Relaxed surfaces of CaBaNbLiO5 (P4/nmm)

Miller indices refer to the conventional cell with roughly a = 5.6 Å, c = 7.8 Å. A slab's termination, or an adsorbate's site, needn't be the most stable one. Unless it was free, the lattice is the bulk crystal's, which may come from another functional.

A (101) slab (6 Ba, 6 Ca, 6 Li, 6 Nb and 30 O atoms), relaxed in r2SCAN:
54
Lattice="5.6752 0 0 0 9.4136 0 0 0 29.4929" pbc="T T F"
Li 4.256 7.985 8.309
O 0.011 6.974 8.849
O 2.827 6.974 8.849
O 4.256 0.405 8.993
Ba 1.419 0.707 9.147
Ca 4.256 5.116 9.421
O 2.913 3.128 9.508
O 5.6 3.128 9.508
Nb 4.256 1.928 10.128
Nb 1.419 6.651 10.091
O 0.093 5.584 11.14
O 2.745 5.584 11.14
O 1.419 8.201 11.136
Ca 1.419 3.486 11.346
Ba 4.256 8.211 11.445
O 2.917 1.339 11.457
O 5.596 1.339 11.457
Li 1.419 0.309 12.461
Li 4.256 4.837 12.516
O 0.065 3.632 13.371
O 2.773 3.632 13.371
Ba 1.419 6.441 13.512
Ca 4.256 1.712 13.584
O 4.256 6.408 13.738
O 2.91 9.032 13.895
O 5.603 9.032 13.895
Nb 1.419 3.194 14.687
Nb 4.256 7.94 14.806
O 0.072 2.102 15.598
O 2.766 2.102 15.598
O 1.419 4.726 15.755
Ca 1.419 0.008 15.909
Ba 4.256 4.693 15.981
O 2.902 7.502 16.122
O 5.611 7.502 16.122
Li 4.256 1.411 17.032
Li 1.419 6.297 16.977
O 0.079 0.381 18.036
O 2.759 0.381 18.036
Ba 1.419 2.923 18.048
Ca 4.256 7.649 18.147
O 4.256 2.933 18.357
O 2.931 5.55 18.353
O 5.582 5.55 18.353
Nb 4.256 4.483 19.402
Nb 1.419 9.206 19.365
O 0.075 8.006 19.985
O 2.762 8.006 19.985
Ca 1.419 6.018 20.072
Ba 4.256 1.013 20.346
O 1.419 1.315 20.5
O 2.849 4.16 20.644
O 5.664 4.16 20.644
Li 1.419 3.149 21.184

A (112) slab (8 Ba, 8 Ca, 8 Li, 8 Nb and 40 O atoms), relaxed in r2SCAN with the first 30 atoms held:
72
Lattice="8.0259 0 0 0 10.992 0 0 0 27.2293" pbc="T T F"
O 2.102 7.603 11.948
O 5.924 7.603 11.948
Ca 2.006 5.132 12.244
Ca 6.019 5.132 12.244
Li 0 7.818 12.177
Nb 4.013 7.857 12.22
Ba 2.006 10.628 12.244
Ba 6.019 10.628 12.244
Li 0 2.446 12.31
Nb 4.013 2.406 12.268
O 2.102 2.661 12.54
O 5.924 2.661 12.54
O 4.013 6.208 13.253
O 0 6.068 13.384
O 4.013 9.136 13.586
O 0 9.19 13.643
O 4.013 1.266 13.845
O 0 1.126 13.976
O 1.911 4.673 14.69
O 6.115 4.673 14.69
Li 4.013 4.888 14.919
Ca 2.006 2.202 14.986
Ca 6.019 2.202 14.986
Nb 0 4.927 14.962
Ba 2.006 7.698 14.986
Ba 6.019 7.698 14.986
Nb 0 10.468 15.01
Li 4.013 10.508 15.052
O 1.911 10.723 15.282
O 6.115 10.723 15.282
O 0 4.153 8.136
O 0 1.27 8.258
O 0 7.226 8.715
O 1.907 10.452 9.309
O 6.119 10.452 9.309
Nb 0 5.456 9.379
Ba 1.836 2.691 9.481
Ba 6.19 2.691 9.481
Nb 0 10.857 9.465
Li 4.013 10.46 9.571
Ca 1.818 8.117 9.715
Ca 6.208 8.117 9.715
O 1.98 5.621 9.785
O 6.046 5.621 9.785
Li 4.013 5.394 9.915
O 4.013 8.71 10.46
O 0 9.214 10.737
O 0 1.062 10.935
O 4.013 1.133 10.883
O 0 4.211 10.986
O 4.013 4.065 11.227
O 0 3.269 16.003
O 4.013 3.122 16.243
O 0 6.201 16.346
O 4.013 6.272 16.295
O 4.013 9.112 16.493
O 0 9.615 16.77
Li 0 1.94 17.314
O 2.033 1.713 17.445
O 5.993 1.713 17.445
Ca 2.195 10.208 17.514
Ca 5.831 10.208 17.514
Ba 2.177 4.642 17.748
Ba 5.849 4.642 17.748
Li 0 7.866 17.658
Nb 4.013 7.469 17.764
Nb 4.013 1.877 17.851
O 2.106 7.873 17.92
O 5.92 7.873 17.92
O 4.013 0.108 18.514
O 4.013 6.063 18.972
O 4.013 3.181 19.093
